Relaxed structures from a DFT study of Cl substituting for Si at the coincidence interface of B20 CoSi(001) with O-terminated α-quartz SiO2(0001)

They can include metastable forms and reference structures, such as a clean host or a free molecule. Learned potentials proposed many of the starting structures, and made any amorphous part.

A periodic cell (ClCo81O84Si115, net moment 23.5 μB), relaxed in r2SCAN with the first 53 atoms held:
281
Lattice="8.7644 0 0 -4.3822 17.5288 0 0.4487 0.4788 22.386" pbc="T T T"
Si 4.961 2.106 0.055
Si 5.24 7.024 0.192
Co 1.742 8.999 0.379
Si 0.798 11.449 0.407
Si 0.875 2.585 0.453
Si -3.545 15.672 0.505
Si 0.904 15.664 0.513
Co 1.72 0.313 0.612
Co 6.08 4.742 0.554
Co 1.71 4.808 0.555
Si 0.775 6.864 0.585
Co 6.117 9.206 0.722
Co 1.696 13.531 0.729
Co 6.09 0.322 0.773
Co -2.66 13.545 0.801
Si -0.496 4.602 1.247
Si 8.269 0.207 1.279
Si -0.508 8.976 1.32
Si 3.877 13.313 1.329
Si 3.868 0.141 1.441
Co 3.057 2.437 1.383
Si 3.843 4.599 1.356
Co -1.408 6.84 1.446
Co 3.075 6.915 1.446
Si 3.875 9.056 1.356
Co -1.292 11.284 1.366
Si -0.504 13.457 1.439
Co 7.423 2.461 1.516
Co 2.893 11.208 1.535
Co -1.381 15.606 1.588
Co 3.031 15.618 1.562
Si 5.923 9.866 20.24
Si 1.779 1.91 20.289
Si 1.935 6.838 20.293
Si 1.665 12.05 20.29
Si -2.712 14.77 20.303
Si 1.408 17.558 20.334
Si 5.902 5.007 20.362
O 5.599 11.293 20.96
O 2.257 5.487 21.055
O 2.32 0.68 21.152
O 5.605 1.396 21.216
O 0.958 2.953 21.24
O -2.026 13.551 21.185
O 5.63 6.295 21.336
O 5.339 15.816 21.296
O 1.158 16.252 21.252
O 1.503 8 21.426
O 6.083 8.739 21.401
O 1.635 10.843 21.438
O 1.351 13.187 21.415
O 6.093 3.86 21.544
Si -2.283 12.115 22.076
Co 0.808 1.566 2.695
Co 5.176 1.58 2.744
Si 1.694 3.797 2.689
Si 6.03 3.77 2.687
Co 0.794 5.92 2.738
Co 5.165 5.908 2.722
Si 6.021 8.147 2.745
Si 1.683 8.168 2.709
Co 0.767 10.272 2.669
Co 5.17 10.331 2.789
Si -2.742 12.507 2.77
Si 1.653 12.556 2.794
Co 0.787 14.713 2.848
Co 5.143 14.697 2.794
Si -2.726 16.945 2.773
Si 1.684 16.934 2.807
Si -1.35 5.961 3.547
Si -1.373 10.341 3.533
Si 3.031 1.588 3.55
Si 7.429 1.58 3.565
Co -0.435 3.716 3.647
Co 3.922 3.709 3.634
Si 3.037 5.975 3.554
Co -0.445 8.098 3.637
Co 3.924 8.1 3.645
Si 3.027 10.337 3.585
Si -1.366 14.728 3.638
Si 3.031 14.733 3.627
Co -0.455 12.464 3.664
Co 3.902 12.477 3.703
Co -0.44 16.875 3.708
Co 3.943 16.885 3.679
Co 1.718 0.292 4.924
Co 6.113 0.293 4.936
Co 1.732 4.633 4.871
Co 6.117 4.621 4.864
Co 1.703 9.043 4.895
Co 6.086 9.009 4.902
Co -2.678 13.409 4.929
Si 0.858 2.411 4.957
Si 5.224 2.406 4.96
Si 0.841 6.766 4.965
Si 5.235 6.762 4.956
Si 0.826 11.156 4.981
Si 5.233 11.162 4.982
Co 1.719 13.393 4.952
Si -3.554 15.552 5.009
Si 0.84 15.554 5.059
Si 3.829 0.204 5.843
Si 8.227 0.197 5.83
Co 2.977 2.435 5.828
Co 7.352 2.471 5.827
Si -0.524 4.606 5.775
Si 3.855 4.584 5.768
Co -1.393 6.807 5.825
Co 2.979 6.828 5.803
Si -0.555 8.971 5.77
Si 3.844 8.958 5.779
Co -1.397 11.213 5.82
Si -0.515 13.359 5.8
Si 3.849 13.368 5.823
Co -1.412 15.629 5.837
Co 2.93 11.234 5.864
Co 2.962 15.617 5.865
Co 0.768 1.539 7.075
Co 5.176 1.491 7.067
Co 0.813 5.888 7.107
Co 5.173 5.888 7.083
Si 6.039 8.13 7.121
Co 0.799 10.235 7.095
Co 5.125 10.287 7.096
Co 5.145 14.701 7.145
Si 1.673 3.743 7.171
Si 6.064 3.721 7.237
Si 1.67 8.115 7.173
Si -2.745 12.527 7.178
Co 0.815 14.677 7.201
Si -2.737 16.925 7.232
Si 1.641 16.929 7.327
Si 1.641 12.481 7.396
Si -1.407 14.632 7.808
Co 3.912 3.704 7.941
Si 3.017 5.961 7.928
Si 2.994 14.689 7.947
Si 7.362 1.521 7.957
Si 3.133 1.579 8.047
Co -0.449 3.744 7.975
Co -0.472 8.105 7.992
Co 3.884 8.097 8.033
Si 2.983 10.291 7.964
Si -1.304 10.415 7.971
Co 3.907 12.466 7.994
Co -0.566 12.563 8.005
Si -1.27 5.961 8.059
Co 3.885 16.915 8.079
Co -0.536 16.787 8.227
Co 6.087 4.738 9.233
Co 6.115 9.079 9.168
Co 1.682 0.431 9.269
Co 1.742 4.673 9.301
Si 5.281 6.833 9.32
Co -2.732 13.393 9.348
Si 0.805 6.769 9.437
Co 1.7 8.946 9.386
Si 0.724 2.49 9.536
Si 5.216 11.129 9.452
Co 0.665 11.189 9.511
Co 1.761 15.977 9.472
Co 5.484 0.692 9.633
Co 1.97 13.414 9.576
Si -2.533 15.732 9.636
Co -0.263 14.526 9.758
Co 4.099 15.095 9.841
Co 7.201 2.467 9.88
Si 3.948 4.738 9.889
Si -0.545 9.268 10
Co 2.95 11.1 10.003
Si 7.849 0.249 10.189
Co 3.072 2.469 10.203
Co 2.988 6.753 10.189
Si 3.989 9.053 10.159
Co -1.368 7.155 10.299
Si -1.056 12.372 10.41
Si -0.849 17.6 10.514
Si 4.079 12.943 10.594
Cl 6.822 4.156 11.233
Si 1.654 14.743 11.337
Si 5.69 1.886 11.455
Si 1.862 5.2 11.463
Si 1.614 10.061 11.451
O 4.012 8.086 11.59
O 3.932 17.601 11.791
O 4.297 2.635 11.984
O -1.315 12.104 12.023
O 7.238 7.011 12.106
O 0.182 14.863 12.097
O -1.119 17.069 12.075
O 4.328 12.807 12.223
O 0.502 5.31 12.316
O 0.156 9.983 12.258
O 2.837 4.623 12.641
O 2.629 14.77 12.644
O 2.512 9.77 12.806
O 6.485 1.63 12.859
Si 7.915 0.883 13.14
Si -0.604 6.193 13.11
Si 3.589 8.609 13.098
Si -0.586 11.15 13.115
Si -0.447 15.998 13.096
Si 3.731 3.475 13.291
Si 3.677 13.757 13.35
O 0.307 1.921 13.613
O 4.845 9.238 13.854
O 0.475 12.043 13.938
O 0.262 7.206 14.034
O 2.926 7.416 13.956
O 4.803 14.667 14.011
O 0.658 16.78 13.96
O 4.899 4.174 14.11
O 7.365 5.164 14.087
O -1.58 10.388 14.1
O -1.439 15.23 14.095
O 2.862 2.438 14.153
O 3.215 17.412 14.366
O 2.952 12.839 14.451
Si 1.426 2.046 14.792
Si 1.619 7.118 14.882
Si 6.015 9.626 14.884
Si 6.175 4.601 15.001
Si -2.668 14.639 14.953
Si 1.6 12.243 15.083
Si 1.8 17.065 15.071
O 1.551 0.6 15.484
O 1.821 5.664 15.546
O -2.399 13.134 15.495
O 6.541 8.274 15.594
O 1.969 10.825 15.748
O 6.626 3.268 15.79
O 1.059 3.167 15.895
O 2.075 15.708 15.889
O 5.701 0.768 16.008
O 5.724 5.762 16.036
O 1.464 8.232 16.025
O 5.487 10.662 16.008
O 1.042 13.281 16.195
O -2.972 15.571 16.221
Si 5.85 12.104 16.642
Si 1.413 4.554 16.651
Si 6.034 7.202 16.698
Si -3.01 17.102 16.714
Si 6.025 2.151 16.8
Si 1.524 9.652 16.754
Si 1.455 14.662 16.943
O 4.637 7.756 17.309
O 4.485 12.632 17.323
O 0.08 5.007 17.448
O 0.082 10.038 17.369
O 4.68 2.724 17.486
O 4.339 17.306 17.47
O 0.132 15.323 17.568
O 2.672 4.41 17.655
O -1.732 11.945 17.745
O -1.723 17.292 17.666
O 7.188 7.047 17.826
O 7.156 1.883 17.914
O 2.624 9.49 17.915
O 2.585 14.349 18.057
Si 3.772 3.59 18.513
Si 3.786 8.513 18.451
Si -0.648 10.976 18.456
Si -0.684 16.377 18.491
Si 8.153 0.808 18.592
Si -0.554 6.006 18.551
Si 3.768 13.372 18.564
O 0.69 1.547 19.148
O 0.345 17.443 19.13
O 4.759 9.527 19.231
O 0.46 11.871 19.232
O 4.748 4.63 19.317
O 0.647 6.785 19.282
O 4.908 14.191 19.336
O 3.192 7.415 19.454
O -1.415 10.01 19.501
O 3.065 12.267 19.533
O -1.503 15.452 19.517
O 3.039 2.635 19.561
O 7.318 5.168 19.619
O 2.914 17.557 19.724

A periodic cell (ClCo81O84Si115, net moment 22.2 μB), relaxed in r2SCAN with the first 53 atoms held:
281
Lattice="8.7644 0 0 -4.3822 17.5288 0 0.4487 0.4788 22.386" pbc="T T T"
Si 4.961 2.106 0.055
Si 5.24 7.024 0.192
Co 1.742 8.999 0.379
Si 0.798 11.449 0.407
Si 0.875 2.585 0.453
Si -3.545 15.672 0.505
Si 0.904 15.664 0.513
Co 1.72 0.313 0.612
Co 6.08 4.742 0.554
Co 1.71 4.808 0.555
Si 0.775 6.864 0.585
Co 6.117 9.206 0.722
Co 1.696 13.531 0.729
Co 6.09 0.322 0.773
Co -2.66 13.545 0.801
Si -0.496 4.602 1.247
Si 8.269 0.207 1.279
Si -0.508 8.976 1.32
Si 3.877 13.313 1.329
Si 3.868 0.141 1.441
Co 3.057 2.437 1.383
Si 3.843 4.599 1.356
Co -1.408 6.84 1.446
Co 3.075 6.915 1.446
Si 3.875 9.056 1.356
Co -1.292 11.284 1.366
Si -0.504 13.457 1.439
Co 7.423 2.461 1.516
Co 2.893 11.208 1.535
Co -1.381 15.606 1.588
Co 3.031 15.618 1.562
Si 5.923 9.866 20.24
Si 1.779 1.91 20.289
Si 1.935 6.838 20.293
Si 1.665 12.05 20.29
Si -2.712 14.77 20.303
Si 1.408 17.558 20.334
Si 5.902 5.007 20.362
O 5.599 11.293 20.96
O 2.257 5.487 21.055
O 2.32 0.68 21.152
O 5.605 1.396 21.216
O 0.958 2.953 21.24
O -2.026 13.551 21.185
O 5.63 6.295 21.336
O 5.339 15.816 21.296
O 1.158 16.252 21.252
O 1.503 8 21.426
O 6.083 8.739 21.401
O 1.635 10.843 21.438
O 1.351 13.187 21.415
O 6.093 3.86 21.544
Si -2.283 12.115 22.076
Co 0.811 1.556 2.704
Si 1.7 3.796 2.693
Si 6.031 3.77 2.682
Co 0.805 5.923 2.73
Co 5.168 5.913 2.713
Si 6.023 8.147 2.743
Si 1.685 8.172 2.704
Co 0.767 10.276 2.666
Co 5.177 1.569 2.758
Co 5.171 10.334 2.787
Si -2.743 12.512 2.77
Si 1.651 12.559 2.794
Co 5.144 14.707 2.799
Si -2.725 16.942 2.787
Si 1.679 16.928 2.806
Co 0.781 14.711 2.855
Si -1.341 5.957 3.533
Si -1.371 10.348 3.532
Si 3.033 1.59 3.566
Si 7.431 1.588 3.57
Co -0.421 3.709 3.642
Co 3.929 3.711 3.62
Si 3.04 5.967 3.551
Co -0.439 8.105 3.63
Co 3.923 8.1 3.642
Si 3.027 10.339 3.581
Si 3.031 14.732 3.624
Co -0.449 12.474 3.683
Co 3.892 12.478 3.703
Si -1.367 14.736 3.654
Co -0.443 16.878 3.721
Co 3.929 16.88 3.713
Co 1.724 0.274 4.938
Co 6.129 0.28 4.936
Co 1.733 4.633 4.882
Co 6.123 4.629 4.854
Si 0.855 6.768 4.947
Si 5.232 6.761 4.942
Co 1.71 9.047 4.891
Co 6.086 9.012 4.894
Co -2.682 13.406 4.926
Si 0.866 2.394 4.981
Si 5.227 2.41 4.956
Si 0.822 11.157 4.983
Si 5.232 11.162 4.979
Co 1.722 13.417 4.968
Si -3.532 15.56 5.027
Si 0.822 15.557 5.063
Co 2.994 2.427 5.847
Co 7.359 2.47 5.795
Si -0.509 4.608 5.755
Si 3.862 4.576 5.761
Co -1.389 6.819 5.782
Co 2.987 6.821 5.807
Si -0.548 8.978 5.758
Si 3.846 8.951 5.776
Co -1.397 11.201 5.827
Si -0.559 13.379 5.842
Si 3.857 13.358 5.825
Si 3.825 0.202 5.873
Si 8.255 0.227 5.856
Co 2.928 11.23 5.855
Co -1.41 15.631 5.897
Co 2.947 15.64 5.874
Co 0.81 1.528 7.149
Co 5.183 1.528 7.059
Si 1.694 3.745 7.142
Co 0.83 5.905 7.093
Co 5.181 5.888 7.075
Si 6.041 8.128 7.11
Co 0.81 10.237 7.087
Co 5.13 10.271 7.089
Co 5.132 14.689 7.147
Si 6.077 3.739 7.205
Si 1.685 8.12 7.163
Si -2.735 12.531 7.153
Co 0.807 14.664 7.188
Si 1.649 16.952 7.319
Si 1.65 12.477 7.41
Si -2.74 16.885 7.354
Si 7.384 1.602 7.939
Si 3.033 5.946 7.945
Si 7.458 5.997 7.941
Si 3.009 14.7 7.949
Co 3.923 3.714 7.966
Co -0.41 3.794 7.958
Co -0.458 8.104 7.952
Si 2.991 10.285 7.952
Si -1.28 10.397 8.002
Co 3.915 12.431 7.979
Co -0.566 12.553 7.993
Si -1.473 14.746 8.006
Si 3.122 1.561 8.065
Co 3.888 8.069 8.056
Co 3.841 16.968 8.116
Co -0.464 16.831 8.21
Co 6.173 4.727 9.239
Co 6.121 9.044 9.171
Co 1.719 4.634 9.299
Si 5.307 6.82 9.345
Co -2.768 13.268 9.286
Co 1.691 0.362 9.412
Si 0.822 6.818 9.45
Co 1.728 8.951 9.377
Si 5.212 11.087 9.439
Co 5.79 0.738 9.528
Si 0.75 2.44 9.534
Co 0.631 11.19 9.532
Co 1.741 15.949 9.494
Co 2.064 13.4 9.573
Co -0.148 14.299 9.747
Co 4.182 15.059 9.807
Co 7.227 2.715 9.864
Si 4.045 4.73 9.925
Si -0.524 9.127 10.02
Co 2.944 11.09 10.004
Co -1.323 6.997 10.143
Si 8.007 0.434 10.21
Co 3.056 2.488 10.223
Si -0.485 4.758 10.202
Co 2.974 6.704 10.233
Si 3.999 9.043 10.156
Si -1.163 12.277 10.428
Si -0.561 17.666 10.415
Si 4.1 12.908 10.593
Cl -2.906 15.956 10.854
Si 1.658 14.661 11.347
Si 5.765 2.133 11.37
Si 1.908 5.14 11.441
Si 1.647 10.053 11.465
O 4.034 8.07 11.579
O 3.856 17.759 11.836
O 4.297 2.793 11.923
O 0.225 4.972 11.919
O 7.125 6.803 12.018
O -1.375 12.027 12.05
O -0.754 17.219 12.009
O 0.179 14.817 12.084
O 4.407 12.861 12.216
O 0.192 9.97 12.273
O 2.623 14.746 12.652
O 6.467 1.856 12.84
O 2.566 4.537 12.801
O 2.537 9.73 12.822
Si -0.677 5.999 12.962
Si -0.395 16.017 13.043
Si 3.653 8.604 13.093
Si -0.558 11.133 13.125
Si 7.855 1.051 13.169
Si 3.68 3.475 13.297
Si 3.699 13.76 13.35
O 0.311 2.019 13.636
O 0.484 6.854 13.689
O 4.924 9.266 13.798
O 0.5 12.073 13.897
O 7.376 5.014 14.025
O 3.045 7.415 14
O -1.517 15.317 13.963
O 0.685 16.667 14.033
O 2.922 2.34 14.143
O 4.822 4.253 14.087
O 4.754 14.707 14.068
O -1.482 10.361 14.168
O 2.99 12.794 14.419
O 3.155 17.572 14.385
Si 1.455 2.06 14.792
Si 1.652 7.086 14.776
Si 6.053 9.63 14.883
Si -2.655 14.68 14.914
Si 6.15 4.55 14.963
Si 1.613 12.267 15.056
Si 1.804 17.07 15.111
O 1.509 0.624 15.502
O -2.376 13.165 15.452
O 6.548 8.263 15.587
O 6.553 3.196 15.731
O 1.861 5.762 15.655
O 1.228 8.322 15.717
O 1.944 10.864 15.764
O 1.148 3.226 15.861
O 2.191 15.749 15.945
O 5.807 5.736 16.002
O 5.499 10.682 15.978
O 5.616 0.726 16.061
O 1.065 13.346 16.131
O -2.893 15.589 16.212
Si 1.477 9.608 16.649
Si 5.88 12.129 16.605
Si 1.448 4.582 16.679
Si 6.082 7.17 16.686
Si -2.991 17.11 16.723
Si 5.996 2.116 16.805
Si 1.494 14.688 16.938
O 4.697 7.673 17.344
O 4.524 12.644 17.317
O 0.093 9.991 17.384
O 4.685 2.722 17.517
O 0.091 4.958 17.471
O 0.161 15.351 17.548
O 4.363 17.272 17.499
O 2.693 4.427 17.688
O 2.631 9.299 17.726
O -1.686 11.946 17.69
O -1.703 17.322 17.668
O 7.248 7.033 17.797
O 7.177 1.865 17.87
O 2.583 14.315 18.072
Si 3.811 8.467 18.43
Si -0.636 10.966 18.438
Si 3.779 3.59 18.537
Si -0.676 16.381 18.481
Si 8.163 0.8 18.587
Si -0.535 5.984 18.554
Si 3.78 13.351 18.564
O 0.692 1.558 19.141
O 0.344 17.445 19.136
O 4.743 9.527 19.22
O 0.465 11.86 19.225
O 4.751 4.639 19.322
O 0.663 6.776 19.27
O 4.902 14.177 19.353
O 3.202 7.416 19.472
O -1.428 10.018 19.482
O 3.068 12.237 19.523
O -1.512 15.444 19.488
O 3.046 2.635 19.58
O 7.318 5.17 19.621
O 2.913 17.567 19.721

A periodic cell (ClCo81O84Si115, net moment 23.5 μB), relaxed in r2SCAN with the first 53 atoms held:
281
Lattice="8.7644 0 0 -4.3822 17.5288 0 0.4487 0.4788 22.386" pbc="T T T"
Si 4.961 2.106 0.055
Si 5.24 7.024 0.192
Co 1.742 8.999 0.379
Si 0.798 11.449 0.407
Si 0.875 2.585 0.453
Si -3.545 15.672 0.505
Si 0.904 15.664 0.513
Co 1.72 0.313 0.612
Co 6.08 4.742 0.554
Co 1.71 4.808 0.555
Si 0.775 6.864 0.585
Co 6.117 9.206 0.722
Co 1.696 13.531 0.729
Co 6.09 0.322 0.773
Co -2.66 13.545 0.801
Si -0.496 4.602 1.247
Si 8.269 0.207 1.279
Si -0.508 8.976 1.32
Si 3.877 13.313 1.329
Si 3.868 0.141 1.441
Co 3.057 2.437 1.383
Si 3.843 4.599 1.356
Co -1.408 6.84 1.446
Co 3.075 6.915 1.446
Si 3.875 9.056 1.356
Co -1.292 11.284 1.366
Si -0.504 13.457 1.439
Co 7.423 2.461 1.516
Co 2.893 11.208 1.535
Co -1.381 15.606 1.588
Co 3.031 15.618 1.562
Si 5.923 9.866 20.24
Si 1.779 1.91 20.289
Si 1.935 6.838 20.293
Si 1.665 12.05 20.29
Si -2.712 14.77 20.303
Si 1.408 17.558 20.334
Si 5.902 5.007 20.362
O 5.599 11.293 20.96
O 2.257 5.487 21.055
O 2.32 0.68 21.152
O 5.605 1.396 21.216
O 0.958 2.953 21.24
O -2.026 13.551 21.185
O 5.63 6.295 21.336
O 5.339 15.816 21.296
O 1.158 16.252 21.252
O 1.503 8 21.426
O 6.083 8.739 21.401
O 1.635 10.843 21.438
O 1.351 13.187 21.415
O 6.093 3.86 21.544
Si -2.283 12.115 22.076
Co 0.816 1.564 2.697
Co 5.183 1.57 2.748
Si 1.699 3.798 2.691
Si 6.032 3.768 2.678
Co 0.81 5.93 2.728
Co 5.168 5.911 2.713
Si 6.026 8.145 2.743
Si 1.687 8.171 2.711
Co 0.769 10.268 2.671
Co 5.179 10.326 2.8
Si -2.735 12.507 2.776
Si 1.66 12.556 2.8
Co 5.151 14.694 2.8
Si -2.72 16.943 2.777
Si 1.692 16.932 2.811
Co 0.793 14.709 2.852
Si -1.337 5.954 3.523
Si -1.364 10.346 3.542
Si 3.042 1.587 3.555
Si 7.433 1.576 3.568
Co -0.429 3.707 3.638
Co 3.938 3.709 3.622
Si 3.04 5.967 3.55
Co 3.927 8.104 3.645
Si 3.035 10.34 3.587
Si -1.357 14.723 3.643
Si 3.041 14.731 3.631
Co -0.44 8.103 3.653
Co -0.448 12.458 3.674
Co 3.913 12.473 3.713
Co -0.431 16.867 3.715
Co 3.95 16.882 3.684
Co 1.736 0.28 4.924
Co 6.12 0.279 4.949
Co 1.738 4.626 4.882
Co 6.131 4.634 4.854
Si 0.865 6.767 4.948
Si 5.229 6.762 4.935
Co 6.101 9.007 4.902
Co 1.716 9.052 4.901
Co -2.659 13.399 4.947
Si 0.874 2.399 4.964
Si 5.229 2.393 4.958
Si 0.836 11.157 4.996
Si 5.248 11.161 5.001
Co 1.731 13.389 4.962
Si -3.537 15.549 5.017
Si 0.856 15.552 5.065
Si 8.247 0.203 5.832
Co 3.012 2.413 5.843
Co 7.36 2.458 5.798
Si -0.503 4.594 5.752
Si 3.856 4.568 5.756
Co -1.399 6.813 5.791
Co 2.984 6.819 5.805
Si -0.533 8.979 5.784
Si 3.848 8.954 5.784
Si -0.498 13.339 5.818
Si 3.867 13.37 5.834
Si 3.848 0.198 5.855
Co -1.385 11.191 5.865
Co 2.951 11.237 5.881
Co -1.396 15.619 5.851
Co 2.988 15.61 5.872
Co 5.194 5.863 7.049
Co 0.79 1.53 7.097
Co 5.208 1.497 7.088
Si 1.687 3.728 7.135
Co 0.825 5.893 7.083
Si 6.062 8.129 7.118
Co 0.836 10.243 7.113
Co 5.125 10.271 7.117
Si 6.088 3.715 7.198
Si 1.685 8.123 7.189
Si -2.72 12.501 7.2
Co 0.828 14.674 7.2
Co 5.171 14.686 7.16
Si -2.712 16.919 7.242
Si 1.67 16.928 7.334
Si 1.654 12.513 7.367
Si -1.361 14.611 7.823
Si 3.019 5.93 7.933
Si 7.405 1.528 7.966
Co 3.93 3.704 7.955
Co -0.422 3.774 7.952
Si -1.294 5.985 7.956
Co 3.904 8.046 8.015
Co -0.455 8.101 7.971
Si 2.999 10.32 8.004
Co -0.537 12.481 8.047
Co 3.917 12.463 8.03
Si 3.009 14.707 7.971
Si 3.148 1.572 8.055
Si -1.221 10.307 8.076
Co 3.905 16.929 8.077
Co -0.494 16.807 8.247
Co 6.161 4.686 9.234
Co 6.072 9.001 9.19
Co 1.713 0.416 9.28
Co 1.694 4.629 9.283
Si 5.247 6.739 9.28
Co -2.664 13.397 9.346
Co 1.808 8.976 9.379
Si 5.297 11.137 9.405
Si 0.7 2.416 9.519
Si 0.796 6.858 9.465
Co 0.897 11.254 9.525
Co 1.81 16.013 9.467
Co 5.494 0.848 9.637
Co 2.019 13.387 9.61
Si -2.448 15.733 9.655
Co 7.18 2.662 9.848
Co -0.234 14.593 9.791
Co 4.168 15.14 9.848
Si 4.015 4.697 9.928
Si 4.002 8.953 10.117
Co 3.032 2.501 10.225
Si -0.491 4.696 10.208
Co 2.955 6.683 10.221
Co -1.408 6.881 10.18
Co 3.141 11.078 10.154
Si 3.296 17.682 10.21
Si -0.918 12.463 10.405
Si -0.803 17.659 10.529
Si 4.2 12.992 10.599
Cl -1.609 8.987 11.05
Si 1.681 14.827 11.318
Si 5.734 2.167 11.423
Si 1.913 5.106 11.435
Si 1.457 9.961 11.388
O 4.061 8.027 11.565
O 3.836 17.697 11.789
O 0.247 4.894 11.925
O 4.299 2.844 11.983
O 6.907 6.36 12.004
O -1.206 12.05 11.97
O 0.208 14.897 12.1
O -1.098 17.105 12.075
O 4.385 12.858 12.239
O 2.766 10 12.451
O 0.366 10.012 12.589
O 2.66 14.82 12.623
O 6.498 1.859 12.848
O 2.587 4.598 12.83
Si -0.748 5.826 12.972
Si 3.609 8.716 12.994
Si 7.866 1.006 13.137
Si -0.453 16.016 13.092
Si -0.547 11.196 13.182
Si 3.676 3.52 13.347
Si 3.671 13.788 13.35
O 0.336 1.955 13.6
O 0.293 6.853 13.67
O 2.774 7.636 13.85
O 4.831 9.259 13.856
O 0.361 12.209 14.048
O 0.629 16.792 13.986
O 7.446 4.834 14.104
O -1.622 10.462 14.105
O 4.763 14.699 14.069
O -1.471 15.232 14.054
O 2.914 2.367 14.162
O 4.816 4.267 14.168
O 2.912 12.851 14.409
O 3.139 17.541 14.362
Si 1.494 7.139 14.715
Si 1.443 2.065 14.788
Si 6.001 9.659 14.882
Si 6.167 4.511 15.024
Si -2.673 14.655 14.958
Si 1.58 12.28 15.102
Si 1.776 17.067 15.088
O 1.506 0.643 15.527
O -2.409 13.148 15.497
O 1.831 5.803 15.56
O 6.553 8.3 15.568
O 1.083 8.307 15.745
O 1.933 10.811 15.666
O 6.531 3.16 15.805
O 1.114 3.261 15.82
O 2.11 15.689 15.855
O 5.872 5.755 16.007
O 5.464 10.671 16.025
O 5.633 0.683 16.106
O -2.929 15.595 16.23
O 1.118 13.268 16.296
Si 1.446 4.63 16.617
Si 1.446 9.608 16.623
Si 5.837 12.119 16.644
Si 6.107 7.204 16.676
Si -3.012 17.118 16.737
Si 5.967 2.079 16.861
Si 1.493 14.694 16.966
O 4.711 7.685 17.333
O 4.468 12.661 17.31
O 0.104 5.01 17.437
O 0.094 10.065 17.371
O 4.639 2.688 17.532
O 4.332 17.284 17.493
O 2.706 4.46 17.618
O 0.155 15.366 17.553
O 2.624 9.286 17.676
O -1.742 11.956 17.746
O -1.724 17.32 17.685
O 7.263 7.082 17.799
O 7.132 1.855 17.948
O 2.612 14.424 18.102
Si 3.807 8.473 18.41
Si 3.755 3.614 18.519
Si -0.537 6.007 18.542
Si -0.653 10.989 18.454
Si -0.683 16.39 18.491
Si 8.151 0.79 18.613
Si 3.764 13.39 18.566
O 0.688 1.542 19.149
O 0.343 17.456 19.135
O 4.733 9.53 19.221
O 0.443 11.877 19.25
O 4.745 4.641 19.317
O 0.656 6.78 19.283
O 4.917 14.174 19.346
O 3.189 7.423 19.452
O -1.426 10.006 19.483
O 3.049 12.264 19.504
O -1.505 15.448 19.502
O 3.007 2.677 19.565
O 7.306 5.178 19.593
O 2.921 17.538 19.747
